Relaxed point defects in Cs2CuVSe4 (Fddd)

Each is one defect in a periodic cell, named by the atoms that it adds and removes. Nearby atoms may have rearranged, and its site needn't be the most stable one. Unless it was free, the lattice is the bulk crystal's, which may come from another functional.

One Se vacancy (Cs12Cu6Se23V6, charge +1, atomic moments summing to 0.9 μB), relaxed in r2SCAN+rVV10:
47
Lattice="-8.467 7.1779 0 -8.467 -7.1779 0 0 7.1779 12.4309" pbc="T T T"
Cs -3.531 -1.787 1.401
Cs -6.365 5.389 1.385
Cs -9.148 -1.806 1.487
Se -6.266 -4.075 1.727
Se -12.077 0.441 1.787
Se -6.431 0.475 1.754
Se -0.794 0.472 1.779
Se -9.094 3.112 1.771
Se -3.441 3.133 1.789
Cu -16.232 1.808 3.092
V -13.409 1.789 3.085
Cu -10.591 1.788 3.098
V -7.765 1.783 3.091
Cu -4.945 1.795 3.099
V -2.119 1.798 3.111
Se -9.096 0.447 4.412
Se -3.449 0.472 4.435
Se -12.085 3.127 4.406
Se -6.448 3.113 4.423
Se -0.787 3.121 4.44
Se -6.271 7.662 4.425
Cs -6.337 -1.797 4.844
Cs -9.184 5.37 4.801
Cs -3.548 5.388 4.855
Cs -7.73 1.653 7.454
Cs -13.386 1.86 7.508
Cs -10.628 9.047 7.514
Se -7.874 6.845 7.922
Se -10.695 -0.482 8.032
Se -16.153 4.078 8.004
Se -4.923 4.054 8.019
Se -13.414 6.645 8.017
Se -10.43 3.949 8.073
Cu -6.22 5.68 9.043
V -9.259 5.54 9.18
V -14.812 5.379 9.334
Cu -11.994 5.283 9.395
V -3.553 5.377 9.353
Cu -0.713 5.384 9.355
Se -16.135 6.732 10.645
Se -13.528 4.03 10.69
Se -4.916 6.708 10.674
Se -10.699 11.244 10.68
Se -10.474 6.603 10.766
Cs -10.596 1.784 11.136
Cs -13.347 8.902 11.102
Cs -7.8 9.012 11.093

One Cs vacancy (Cs11Cu6Se24V6, charge -1), relaxed in r2SCAN+rVV10:
47
Lattice="-8.467 7.1779 0 -8.467 -7.1779 0 0 7.1779 12.4309" pbc="T T T"
Cs -9.126 -1.699 1.254
Cs -6.399 5.291 1.26
Cs -3.53 -1.797 1.377
Se -6.248 -4.075 1.789
Se -12.092 0.419 1.806
Se -6.399 0.525 1.785
Se -0.811 0.477 1.787
Se -9.12 3.058 1.782
Se -3.423 3.169 1.807
V -13.426 1.741 3.124
Cu -16.235 1.792 3.103
V -7.759 1.793 3.118
Cu -4.93 1.845 3.144
V -2.104 1.833 3.125
Cu -10.59 1.751 3.151
Se -9.06 0.427 4.447
Se -0.757 3.171 4.417
Se -6.311 7.591 4.421
Se -3.416 0.551 4.504
Se -12.114 3.029 4.499
Se -6.459 3.155 4.45
Cs -6.259 -1.731 4.825
Cs -9.262 5.323 4.822
Cs -3.531 5.391 4.906
Cs -7.767 1.793 7.549
Cs -13.62 1.751 7.688
Cs -10.368 9.009 7.693
Se -16.161 4.278 7.868
Se -7.833 6.502 7.855
Se -10.756 -0.371 8.014
Se -10.565 3.969 7.991
Se -4.774 3.973 8.026
Se -13.427 6.813 7.99
V -9.173 5.291 9.263
Cu -6.348 5.273 9.288
Cu -11.991 5.4 9.311
V -14.815 5.49 9.269
Cu -0.709 5.527 9.291
V -3.531 5.396 9.351
Se -7.865 3.953 10.608
Se -13.566 4.076 10.562
Se -10.413 6.709 10.561
Se -16.121 6.815 10.628
Se -4.936 6.633 10.675
Se -10.592 11.322 10.659
Cs -10.678 1.787 11.079
Cs -13.31 8.981 11.086

One Cu vacancy (Cs12Cu5Se24V6, charge -1), relaxed in r2SCAN+rVV10:
47
Lattice="-8.467 7.1779 0 -8.467 -7.1779 0 0 7.1779 12.4309" pbc="T T T"
Cs -9.133 -1.91 1.405
Cs -3.521 -1.798 1.389
Cs -6.369 5.494 1.403
Se -6.199 -4.119 1.799
Se -12.006 0.441 1.771
Se -6.448 0.452 1.772
Se -0.839 0.529 1.798
Se -9.057 3.13 1.778
Se -3.503 3.142 1.777
V -13.346 1.787 3.109
Cu -10.539 1.786 3.104
V -7.753 1.788 3.107
Cu -4.97 1.789 3.105
V -2.171 1.786 3.108
Se -9.059 0.444 4.433
Se -3.509 0.428 4.433
Se -12.002 3.148 4.426
Se -6.448 3.128 4.437
Se -0.84 3.051 4.412
Se -6.201 7.687 4.411
Cs -6.373 -1.911 4.815
Cs -3.524 5.39 4.826
Cs -9.13 5.496 4.817
Cs -13.398 1.787 7.51
Cs -10.595 8.966 7.517
Cs -7.764 1.788 7.556
Se -10.667 -0.464 7.998
Se -16.142 4.045 8.006
Se -10.491 4.069 7.983
Se -4.851 4.06 7.994
Se -13.492 6.701 7.986
Se -7.844 6.727 8.009
V -14.815 5.384 9.321
Cu -11.988 5.385 9.322
V -9.17 5.385 9.322
Cu -6.346 5.385 9.322
V -3.527 5.386 9.321
Cu -0.699 5.386 9.322
Se -7.845 4.044 10.637
Se -16.139 6.717 10.645
Se -10.668 11.238 10.647
Se -13.493 4.069 10.658
Se -10.492 6.695 10.666
Se -4.853 6.707 10.653
Cs -10.591 1.791 11.122
Cs -13.394 8.97 11.116
Cs -7.765 8.969 11.08

One V vacancy (Cs12Cu6Se24V5, charge -3, atomic moments summing to 1.3 μB), relaxed in r2SCAN+rVV10:
47
Lattice="-8.467 7.1779 0 -8.467 -7.1779 0 0 7.1779 12.4309" pbc="T T T"
Cs -3.534 -1.797 1.372
Cs -9.107 -1.413 1.51
Cs -6.418 4.985 1.52
Se -6.195 0.589 1.621
Se -9.34 2.997 1.599
Se -6.335 -4.028 1.759
Se -12.246 0.41 1.801
Se -0.721 0.426 1.75
Se -3.28 3.164 1.801
Cu -16.235 1.788 3.103
V -13.521 1.783 3.105
Cu -10.669 1.777 3.1
Cu -4.846 1.797 3.114
V -2.005 1.788 3.1
Se -3.281 0.413 4.403
Se -12.232 3.15 4.402
Se -0.725 3.152 4.447
Se -6.344 7.6 4.448
Se -9.356 0.534 4.603
Se -6.147 3.045 4.622
Cs -6.418 -1.405 4.702
Cs -9.103 4.979 4.696
Cs -3.525 5.388 4.865
Cs -13.408 1.762 7.516
Cs -7.765 1.788 7.483
Cs -10.585 8.994 7.513
Se -16.12 4.102 7.945
Se -10.656 -0.442 8.012
Se -10.503 4.03 8.017
Se -4.865 4.037 8.018
Se -13.479 6.738 8.008
Se -7.864 6.672 7.959
V -14.805 5.385 9.316
Cu -11.99 5.386 9.32
V -9.184 5.388 9.325
Cu -6.36 5.382 9.331
V -3.528 5.389 9.327
Cu -0.688 5.385 9.321
Se -13.483 4.032 10.624
Se -10.51 6.735 10.639
Se -10.656 11.223 10.64
Se -7.874 4.101 10.698
Se -16.118 6.669 10.69
Se -4.867 6.727 10.65
Cs -10.583 1.769 11.108
Cs -13.41 8.994 11.114
Cs -7.763 8.969 11.128

One V vacancy (Cs12Cu6Se24V5, charge -1), relaxed in r2SCAN+rVV10:
47
Lattice="-8.467 7.1779 0 -8.467 -7.1779 0 0 7.1779 12.4309" pbc="T T T"
Cs -9.298 -2.071 1.244
Cs -6.224 5.65 1.243
Cs -3.516 -1.806 1.487
Se -11.876 0.623 1.698
Se -3.651 2.962 1.708
Se -6.188 -4.072 1.812
Se -0.863 0.476 1.806
Se -6.853 0.11 2.298
Se -8.675 3.479 2.304
Cu -16.233 1.792 3.102
V -13.269 1.795 3.109
Cu -10.303 1.79 3.102
Cu -5.222 1.778 3.104
V -2.252 1.782 3.106
Se -8.676 0.107 3.901
Se -6.846 3.473 3.897
Se -0.87 3.102 4.399
Se -6.19 7.651 4.391
Se -3.645 0.595 4.504
Se -11.869 2.975 4.508
Cs -3.52 5.398 4.734
Cs -6.23 -2.065 4.976
Cs -9.28 5.663 4.98
Cs -7.763 1.786 6.994
Cs -13.431 1.771 7.579
Cs -10.57 8.979 7.582
Se -10.672 -0.477 7.977
Se -16.16 4.018 8.037
Se -10.48 4.05 8.003
Se -4.854 4.073 7.969
Se -13.504 6.717 8.003
Se -7.83 6.759 8.057
V -14.833 5.38 9.319
Cu -11.991 5.381 9.32
V -9.16 5.388 9.328
Cu -6.334 5.385 9.329
V -3.529 5.382 9.323
Cu -0.717 5.378 9.321
Se -13.505 4.045 10.635
Se -7.834 4.025 10.61
Se -16.16 6.738 10.607
Se -10.494 6.711 10.651
Se -4.848 6.69 10.685
Se -10.675 11.241 10.671
Cs -10.559 1.776 11.052
Cs -13.437 8.987 11.052
Cs -7.766 8.966 11.636

One V vacancy (Cs12Cu6Se24V5, charge -2, atomic moments summing to 2 μB), loosely relaxed in r2SCAN+rVV10:
47
Lattice="-8.467 7.1779 0 -8.467 -7.1779 0 0 7.1779 12.4309" pbc="T T T"
Cs -3.536 -1.793 1.401
Cs -9.113 -1.448 1.487
Cs -6.409 5.02 1.495
Se -6.27 0.651 1.682
Se -9.28 2.937 1.663
Se -6.333 -4.032 1.76
Se -12.239 0.415 1.795
Se -0.722 0.431 1.752
Se -3.288 3.153 1.798
Cu -16.233 1.787 3.103
V -13.521 1.781 3.104
Cu -10.69 1.77 3.107
Cu -4.837 1.797 3.114
V -2.005 1.788 3.102
Se -3.288 0.418 4.404
Se -12.232 3.144 4.407
Se -0.722 3.15 4.443
Se -6.342 7.601 4.447
Se -9.264 0.615 4.54
Se -6.231 2.969 4.566
Cs -6.398 -1.443 4.725
Cs -9.122 5.02 4.718
Cs -3.52 5.389 4.823
Cs -13.422 1.78 7.513
Cs -7.767 1.786 7.518
Cs -10.575 8.974 7.511
Se -16.131 4.101 7.949
Se -10.668 -0.459 7.998
Se -10.502 4.035 8.012
Se -4.852 4.059 8.002
Se -13.483 6.733 8.01
Se -7.859 6.671 7.956
V -14.809 5.384 9.318
Cu -11.99 5.385 9.32
V -9.179 5.385 9.322
Cu -6.352 5.388 9.327
V -3.528 5.391 9.327
Cu -0.695 5.389 9.321
Se -13.486 4.037 10.628
Se -10.504 6.729 10.637
Se -7.861 4.1 10.692
Se -16.124 6.667 10.693
Se -4.856 6.714 10.661
Se -10.666 11.242 10.653
Cs -10.571 1.785 11.115
Cs -13.417 8.976 11.119
Cs -7.763 8.967 11.113

One V vacancy (Cs12Cu6Se24V5, charge -4, atomic moments summing to 0.3 μB), relaxed in r2SCAN+rVV10:
47
Lattice="-8.467 7.1779 0 -8.467 -7.1779 0 0 7.1779 12.4309" pbc="T T T"
Cs -3.536 -1.793 1.349
Cs -9.088 -1.397 1.478
Cs -6.425 4.982 1.469
Se -6.2 0.586 1.629
Se -9.334 3.006 1.599
Se -6.339 -4.046 1.742
Se -0.719 0.444 1.735
Se -12.246 0.409 1.793
Se -3.281 3.156 1.793
Cu -16.234 1.787 3.104
V -13.519 1.782 3.098
Cu -10.659 1.784 3.086
Cu -4.853 1.798 3.115
V -2.006 1.786 3.1
Se -3.28 0.415 4.409
Se -12.236 3.137 4.411
Se -0.723 3.134 4.46
Se -6.338 7.619 4.464
Se -9.358 0.537 4.592
Se -6.164 3.04 4.608
Cs -6.436 -1.395 4.748
Cs -9.095 4.967 4.746
Cs -3.528 5.391 4.892
Cs -13.426 1.801 7.537
Cs -7.77 1.782 7.53
Cs -10.565 8.963 7.536
Se -16.157 4.083 7.924
Se -7.843 6.682 7.944
Se -10.681 -0.458 8.005
Se -10.514 4.021 7.999
Se -4.854 4.055 7.996
Se -13.453 6.756 7.992
V -14.805 5.383 9.318
Cu -11.985 5.386 9.32
V -9.179 5.382 9.334
Cu -6.352 5.381 9.331
V -3.532 5.383 9.335
Cu -0.698 5.387 9.321
Se -13.454 4.012 10.644
Se -7.84 4.083 10.72
Se -16.154 6.692 10.709
Se -10.522 6.75 10.65
Se -4.858 6.724 10.656
Se -10.665 11.23 10.654
Cs -10.565 1.803 11.092
Cs -13.427 8.961 11.097
Cs -7.758 8.969 11.08

One interstitial Se atom (Cs12Cu6Se25V6, charge -2), loosely relaxed in r2SCAN+rVV10:
49
Lattice="-8.467 7.1779 0 -8.467 -7.1779 0 0 7.1779 12.4309" pbc="T T T"
Se -11.996 -1.862 0.088
Cs -3.524 -1.797 1.362
Cs -9.022 -1.89 1.507
Cs -6.506 5.486 1.497
Se -6.255 -4.073 1.779
Se -6.441 0.463 1.831
Se -0.807 0.469 1.77
Se -9.065 3.126 1.82
Se -12.005 0.598 1.866
Se -3.518 3.001 1.929
Cu -16.227 1.776 3.135
V -2.148 1.697 3.192
V -7.76 1.795 3.176
V -13.369 1.865 3.175
Cu -10.557 1.914 3.248
Cu -4.968 1.661 3.285
Se -3.426 0.309 4.532
Se -9.102 0.492 4.524
Se -6.426 3.089 4.537
Se -0.807 3.079 4.491
Se -12.091 3.25 4.514
Se -6.23 7.654 4.478
Cs -6.419 -1.837 4.838
Cs -9.091 5.43 4.838
Cs -3.52 5.386 4.8
Cs -13.417 1.802 7.535
Cs -10.573 8.965 7.545
Cs -7.773 1.792 7.673
Se -10.451 4.041 7.838
Se -13.541 6.758 7.832
Se -16.23 4.032 7.887
Se -7.763 6.752 7.897
Se -10.697 -0.448 7.997
Se -4.838 4.051 8
Cu -11.999 5.396 9.027
V -14.851 5.392 9.167
V -9.148 5.401 9.184
Cu -6.334 5.41 9.294
V -3.531 5.39 9.323
Cu -0.725 5.375 9.285
Se -13.51 4.027 10.364
Se -10.498 6.761 10.378
Se -7.848 4.124 10.641
Se -16.152 6.657 10.639
Se -10.679 11.224 10.64
Se -4.845 6.727 10.652
Cs -7.753 8.977 11.03
Cs -10.61 1.949 11.145
Cs -13.392 8.832 11.118

One interstitial Se atom (Cs12Cu6Se25V6, charge -1, atomic moments summing to 0.9 μB), loosely relaxed in r2SCAN+rVV10:
49
Lattice="-8.467 7.1779 0 -8.467 -7.1779 0 0 7.1779 12.4309" pbc="T T T"
Cs -6.218 5.441 1.264
Cs -3.465 -1.785 1.36
Cs -8.779 -1.829 1.705
Se -11.895 0.645 1.724
Se -6.167 -4.075 1.788
Se -0.722 0.481 1.773
Se -6.325 0.63 1.794
Se -8.961 3.269 1.863
Se -3.346 3.156 1.983
Cu -16.109 1.733 3.122
V -13.276 1.806 3.105
V -2.02 1.741 3.188
Cu -10.463 1.921 3.153
V -7.651 1.907 3.171
Cu -4.857 1.793 3.276
Se -6.112 7.517 4.333
Se -3.363 0.371 4.48
Se -8.984 0.565 4.478
Se -12.029 3.146 4.492
Se -6.33 3.182 4.542
Se -0.655 2.983 4.562
Cs -6.274 -1.781 4.817
Cs -9.052 5.443 4.929
Cs -3.334 5.432 4.892
Cs -13.618 1.727 7.467
Cs -7.849 1.834 7.64
Cs -10.734 8.967 7.599
Se -16.365 4.145 7.801
Se -10.611 3.973 7.862
Se -13.632 6.764 7.882
Se -4.961 4.153 7.952
Se -10.807 -0.355 8.056
Se -7.989 6.817 8.073
Cu -12.17 5.308 9.063
V -14.979 5.38 9.159
V -9.312 5.286 9.274
Cu -6.475 5.411 9.34
V -3.653 5.431 9.329
Cu -0.848 5.402 9.279
Se -13.712 3.886 10.284
Se -16.234 6.636 10.634
Se -10.774 6.587 10.626
Se -10.792 11.222 10.609
Se -7.923 4.063 10.711
Se -4.978 6.694 10.708
Cs -13.564 8.974 11.022
Cs -10.652 1.772 11.105
Cs -7.961 8.911 11.1
Se -11.451 4.965 12.368

One interstitial Cs atom (Cs13Cu6Se24V6, charge +1), loosely relaxed in r2SCAN+rVV10:
49
Lattice="-8.467 7.1779 0 -8.467 -7.1779 0 0 7.1779 12.4309" pbc="T T T"
Cs -6.103 5.44 1.217
Cs -8.931 -1.723 1.265
Cs -3.283 -1.704 1.344
Se -6.025 -3.832 1.608
Se -6.254 0.541 1.622
Se -0.561 0.533 1.581
Se -11.812 0.696 1.607
Se -3.212 3.134 1.587
Se -8.843 3.265 1.699
Cu -16.035 1.971 2.805
Cu -4.708 1.815 2.918
V -1.903 1.806 2.939
V -13.178 1.998 2.914
V -7.543 1.869 2.964
Cu -10.359 1.965 3.018
Se -14.563 0.665 4.128
Cs -11.426 -1.638 4.182
Se -9.053 -4.089 4.308
Se -3.243 0.482 4.26
Se -8.878 0.592 4.318
Se -6.176 3.091 4.321
Se -11.894 3.239 4.351
Cs -6.206 -1.722 4.762
Cs -9.078 5.416 4.759
Cs -5.613 5.604 6.305
Cs -13.288 1.916 7.487
Cs -10.583 8.899 7.466
Cs -7.936 1.589 7.575
Se -16.182 3.964 7.853
Se -10.487 4.068 7.903
Se -2.468 6.293 7.88
Se -13.541 6.642 7.952
Se -7.883 6.719 8.3
Se -4.978 3.493 8.588
Cu -0.798 5.18 9.226
V -14.887 5.275 9.223
Cu -12.052 5.3 9.258
V -9.26 5.266 9.417
V -3.612 5.089 9.505
Cu -6.455 5.169 9.605
Se -13.557 3.941 10.542
Se -16.262 6.537 10.554
Se -8.04 3.828 10.728
Se -10.617 6.552 10.718
Se -4.887 6.527 10.758
Se -10.618 11.093 10.778
Cs -10.7 1.607 10.927
Cs -7.816 8.914 11.054
Cs -13.542 8.617 11.203

One interstitial Cu atom (Cs12Cu7Se24V6, charge +1), relaxed in r2SCAN+rVV10:
49
Lattice="-8.467 7.1779 0 -8.467 -7.1779 0 0 7.1779 12.4309" pbc="T T T"
Cu -4.766 1.064 0.436
Cs -9.379 -1.879 1.319
Cs -6.315 5.301 1.336
Cs -3.513 -2.008 1.448
Se -3.514 2.806 1.45
Se -6.589 0.224 1.723
Se -6.307 -4.121 1.775
Se -12.129 0.408 1.812
Se -9.095 3.038 1.794
Se -9.228 7.461 1.754
Cu -4.974 1.581 2.979
V -2.159 1.607 2.968
Cu -16.284 1.723 3.062
Cu -10.61 1.721 3.129
V -7.788 1.703 3.099
V -13.452 1.751 3.127
Se -0.957 3.072 4.242
Se -3.456 0.326 4.348
Se -6.353 2.997 4.328
Se -12.094 3.064 4.444
Se -9.091 0.434 4.475
Se -6.327 7.649 4.476
Cs -6.411 -1.909 4.868
Cs -9.108 5.309 4.91
Cs -3.568 5.426 4.968
Cs -10.627 9.022 7.506
Cs -7.616 1.838 7.581
Cs -13.349 1.863 7.575
Se -13.43 6.655 7.941
Se -16.142 4.067 8.014
Se -10.364 4.081 8.032
Se -7.789 6.827 8.039
Se -10.584 -0.378 8.052
Se -4.81 4.266 8.186
V -14.744 5.364 9.309
Cu -11.931 5.37 9.306
Cu -0.626 5.448 9.354
V -9.103 5.477 9.353
Cu -6.272 5.638 9.49
V -3.443 5.582 9.465
Se -13.422 4.02 10.622
Se -10.505 6.772 10.629
Se -7.745 4.242 10.739
Se -16.002 6.717 10.666
Se -10.619 11.385 10.732
Se -4.746 7.017 10.81
Cs -10.229 1.836 10.949
Cs -7.848 9.068 11.023
Cs -13.337 9.016 11.082

Se in place of one Cs atom (Cs11Cu6Se25V6, charge +1), loosely relaxed in r2SCAN+rVV10:
48
Lattice="-8.467 7.1779 0 -8.467 -7.1779 0 0 7.1779 12.4309" pbc="T T T"
Cs -6.616 5.217 1.12
Se -9.197 2.461 1.155
Cs -3.536 -1.885 1.285
Cs -9.319 -2.068 1.536
Se -6.325 -4.179 1.759
Se -12.291 0.186 1.753
Se -6.382 0.229 1.797
Se -3.543 3.006 1.773
Se -0.885 0.361 1.881
Cu -10.636 1.507 2.845
V -7.85 1.537 2.93
V -13.453 1.678 3.068
Cu -5.049 1.738 3.093
Cu -16.296 1.726 3.15
V -2.216 1.736 3.158
Se -6.739 3.138 4.1
Se -11.934 2.995 4.212
Se -9.137 0.297 4.324
Se -0.86 3.074 4.447
Se -6.296 7.687 4.531
Se -3.579 0.531 4.555
Cs -6.246 -1.941 4.812
Cs -3.684 5.292 4.914
Cs -9.301 5.483 4.991
Cs -7.668 1.845 7.404
Cs -13.397 1.923 7.651
Cs -10.338 9.249 7.653
Se -10.639 -0.325 7.926
Se -16.03 4.359 7.898
Se -7.716 6.779 7.926
Se -13.27 6.899 7.995
Se -4.786 4.12 8.114
Se -10.342 4.148 8.236
Cu -11.948 5.475 9.329
V -3.417 5.533 9.34
V -14.695 5.59 9.273
Cu -0.596 5.636 9.258
V -9.018 5.622 9.362
Cu -6.213 5.574 9.362
Se -7.542 -0.21 10.56
Se -13.455 4.164 10.582
Se -10.383 7.156 10.555
Se -10.479 11.454 10.643
Se -4.71 6.894 10.656
Se -7.74 4.509 10.865
Cs -10.418 1.895 11.13
Cs -13.313 9.18 11.095
Se -8.514 7.852 12.053

Se in place of one Cs atom (Cs11Cu6Se25V6, charge -1), relaxed in r2SCAN+rVV10:
48
Lattice="-8.467 7.1779 0 -8.467 -7.1779 0 0 7.1779 12.4309" pbc="T T T"
Cs -8.986 -1.829 1.229
Cs -6.4 5.329 1.17
Cs -3.506 -1.8 1.374
Se -9.12 2.929 1.554
Se -6.173 -4.153 1.772
Se -6.297 0.497 1.763
Se -0.797 0.478 1.809
Se -3.358 3.216 1.82
Se -12.055 0.316 1.895
V -7.705 1.74 3.028
Cu -10.53 1.715 3.132
Cu -16.18 1.759 3.119
Cu -4.879 1.882 3.107
V -2.054 1.868 3.149
V -13.367 1.686 3.151
Se -6.496 3.227 4.284
Se -8.974 0.395 4.386
Se -6.275 7.553 4.45
Se -9.143 -4.023 4.45
Se -3.399 0.633 4.541
Se -12.025 2.995 4.498
Cs -6.167 -1.771 4.775
Cs -9.275 5.378 4.819
Cs -3.456 5.37 4.944
Cs -7.667 1.836 7.441
Cs -13.716 1.796 7.672
Se -16.189 4.426 7.792
Se -10.549 3.891 7.939
Se -7.843 6.459 7.871
Se -13.368 6.852 7.917
Cs -10.269 9.07 7.913
Se -10.775 -0.203 7.991
Se -4.694 4.021 8.032
V -9.15 5.18 9.236
Cu -12.023 5.32 9.163
V -14.801 5.573 9.203
Cu -0.687 5.712 9.237
Cu -6.318 5.25 9.298
V -3.522 5.542 9.335
Se -13.611 4.091 10.479
Se -7.578 -0.225 10.559
Se -7.809 3.856 10.558
Se -10.455 6.498 10.587
Se -2.083 4.408 10.684
Se -4.985 6.705 10.667
Cs -10.69 1.815 11.11
Cs -13.129 9.011 11.095
Se -9.467 8.498 12.06

Se in place of one Cs atom (Cs11Cu6Se25V6, charge -3), relaxed in r2SCAN+rVV10:
48
Lattice="-8.467 7.1779 0 -8.467 -7.1779 0 0 7.1779 12.4309" pbc="T T T"
Cs -6.634 5.075 1.085
Cs -9.028 -1.638 1.184
Cs -3.509 -1.812 1.405
Se -9.054 2.543 1.407
Se -6.207 -4.152 1.724
Se -12.192 0.187 1.844
Se -0.831 0.487 1.837
Se -3.425 3.221 1.826
Se -6.276 0.38 1.86
Cu -10.586 1.556 3.049
V -7.798 1.639 3.109
V -13.413 1.678 3.109
Cu -16.224 1.819 3.115
Cu -4.93 1.871 3.156
V -2.091 1.912 3.161
Se -11.989 2.996 4.339
Se -6.578 3.231 4.308
Se -9.171 -3.92 4.408
Se -9.064 0.264 4.479
Se -6.324 7.67 4.524
Se -3.388 0.693 4.6
Cs -6.118 -1.765 4.794
Cs -9.31 5.345 4.802
Cs -3.596 5.338 4.988
Cs -7.733 1.824 7.416
Se -16.168 4.568 7.781
Se -7.848 6.326 7.827
Se -13.317 6.955 7.946
Cs -5.405 8.925 7.9
Se -10.868 -0.22 8.037
Se -10.628 3.841 7.95
Cs -10.094 9.115 8.029
Se -4.683 3.891 8.118
V -9.198 5.122 9.241
Cu -11.99 5.38 9.218
V -14.771 5.677 9.219
Cu -6.347 5.154 9.317
Cu -0.712 5.767 9.278
V -3.546 5.469 9.402
Se -13.625 4.173 10.488
Se -10.377 6.56 10.544
Se -7.589 -0.146 10.577
Se -7.878 3.803 10.594
Se -5.043 6.602 10.729
Se -10.505 11.569 10.75
Cs -10.796 1.794 11.141
Cs -13.072 8.969 11.137
Se -8.067 9.397 11.304

Se in place of one Cs atom (Cs11Cu6Se25V6, charge -2, atomic moments summing to 0.9 μB), loosely relaxed in r2SCAN+rVV10:
48
Lattice="-8.467 7.1779 0 -8.467 -7.1779 0 0 7.1779 12.4309" pbc="T T T"
Cs -8.968 -1.75 1.227
Cs -6.41 5.269 1.213
Cs -3.531 -1.779 1.392
Se -9.132 2.931 1.584
Se -6.254 0.516 1.723
Se -6.184 -4.147 1.761
Se -0.792 0.474 1.802
Se -3.348 3.216 1.835
Se -12.069 0.318 1.901
V -13.382 1.693 3.149
V -7.713 1.729 3.072
Cu -16.182 1.763 3.115
Cu -4.872 1.88 3.137
Cu -10.555 1.721 3.151
V -2.047 1.865 3.155
Se -6.447 3.281 4.318
Se -9.032 0.377 4.435
Se -9.136 -4.016 4.453
Se -12.06 3.015 4.495
Se -6.284 7.565 4.458
Se -3.375 0.626 4.551
Cs -6.192 -1.72 4.734
Cs -9.252 5.328 4.784
Cs -3.478 5.363 4.929
Cs -7.64 1.842 7.413
Cs -13.709 1.787 7.656
Se -16.184 4.426 7.787
Se -7.842 6.445 7.844
Se -10.544 3.844 7.907
Se -13.357 6.839 7.92
Cs -10.255 9.067 7.938
Se -10.772 -0.206 7.986
Se -4.679 4.001 8.042
Cu -12.013 5.283 9.141
V -9.159 5.159 9.214
V -14.793 5.566 9.203
Cu -0.682 5.713 9.236
Cu -6.318 5.241 9.287
V -3.518 5.54 9.334
Se -13.608 4.083 10.479
Se -7.569 -0.23 10.559
Se -7.814 3.849 10.559
Se -10.45 6.477 10.555
Se -4.991 6.711 10.646
Se -2.079 4.431 10.703
Cs -10.695 1.815 11.117
Cs -13.127 9.006 11.107
Se -9.5 8.568 12.051

Se in place of one Cu atom (Cs12Cu5Se25V6, charge +1), loosely relaxed in r2SCAN+rVV10:
48
Lattice="-8.467 7.1779 0 -8.467 -7.1779 0 0 7.1779 12.4309" pbc="T T T"
Cs -6.295 5.354 1.203
Cs -9.102 -1.929 1.311
Cs -3.439 -1.7 1.337
Se -6.054 -4.173 1.61
Se -11.887 0.426 1.637
Se -6.483 0.407 1.716
Se -3.567 3.036 1.675
Se -9.051 3.142 1.739
Se -0.451 1.22 2.203
V -13.227 1.737 2.905
Cu -5.023 1.694 3.036
Cu -10.493 1.77 3.053
V -7.745 1.792 3.064
V -2.376 2.037 3.292
Se -6.082 7.363 4.131
Se -3.52 0.447 4.438
Se -9.036 0.472 4.42
Se -12.048 3.048 4.353
Se -6.4 3.129 4.355
Se -8.074 8.755 4.388
Se -1.341 3.533 4.662
Cs -6.382 -1.903 4.778
Cs -9.199 5.29 4.864
Cs -3.559 5.744 5.094
Cs -13.437 1.77 7.519
Cs -7.683 1.791 7.524
Cs -10.644 8.906 7.679
Se -16.188 4.038 7.942
Se -10.479 3.999 7.945
Se -13.484 6.624 7.909
Se -4.815 4.114 7.984
Se -7.855 6.7 7.952
Se -10.64 -0.387 8.087
V -14.824 5.34 9.257
Cu -11.989 5.314 9.261
V -9.162 5.338 9.272
Cu -6.342 5.41 9.299
Cu -0.695 5.372 9.327
V -3.52 5.421 9.352
Se -13.506 3.983 10.559
Se -7.815 4.024 10.589
Se -10.502 6.608 10.635
Se -16.105 6.693 10.613
Se -4.87 6.729 10.669
Se -10.671 11.26 10.674
Cs -13.348 8.923 10.917
Cs -10.554 1.813 10.98
Cs -7.808 8.941 11.02

Se in place of one V atom (Cs12Cu6Se25V5, charge +1), loosely relaxed in r2SCAN+rVV10:
48
Lattice="-8.467 7.1779 0 -8.467 -7.1779 0 0 7.1779 12.4309" pbc="T T T"
Cs -9.377 -2.33 1.023
Cs -6.25 5.64 1.237
Cs -3.486 -1.925 1.343
Se -3.679 2.951 1.614
Se -6.36 -4.028 1.754
Se -6.462 0.231 1.835
Se -0.921 0.424 1.842
Se -12.053 0.693 1.905
Se -8.662 0.679 2.322
Se -8.552 3.235 2.544
Cu -16.362 1.841 3.089
V -2.305 1.81 3.069
Cu -5.165 1.855 3.086
V -13.523 1.946 3.179
Cu -10.86 1.765 3.651
Se -6.828 3.278 4.082
Se -0.98 3.215 4.308
Se -3.673 0.674 4.525
Se -6.374 7.771 4.467
Se -9.242 0.267 4.558
Se -12.271 3.321 4.58
Cs -3.804 5.314 4.779
Cs -6.457 -1.736 4.925
Cs -9.394 5.668 5.057
Cs -7.631 1.824 7.473
Cs -13.304 1.777 7.618
Cs -10.41 9.003 7.556
Se -10.563 -0.532 7.874
Se -15.999 4.045 8.009
Se -10.405 4.046 8.005
Se -4.721 3.986 7.978
Se -13.367 6.727 7.972
Se -7.707 6.691 7.974
Cu -6.209 5.34 9.269
V -3.396 5.349 9.272
V -14.691 5.416 9.31
Cu -11.867 5.424 9.316
V -9.042 5.367 9.292
Cu -0.583 5.401 9.267
Se -7.708 3.99 10.552
Se -10.334 6.728 10.628
Se -4.732 6.654 10.616
Se -16.048 6.773 10.579
Se -10.516 11.251 10.635
Se -13.367 4.129 10.675
Cs -10.489 1.724 10.974
Cs -13.264 8.971 11.077
Cs -7.597 8.991 11.074
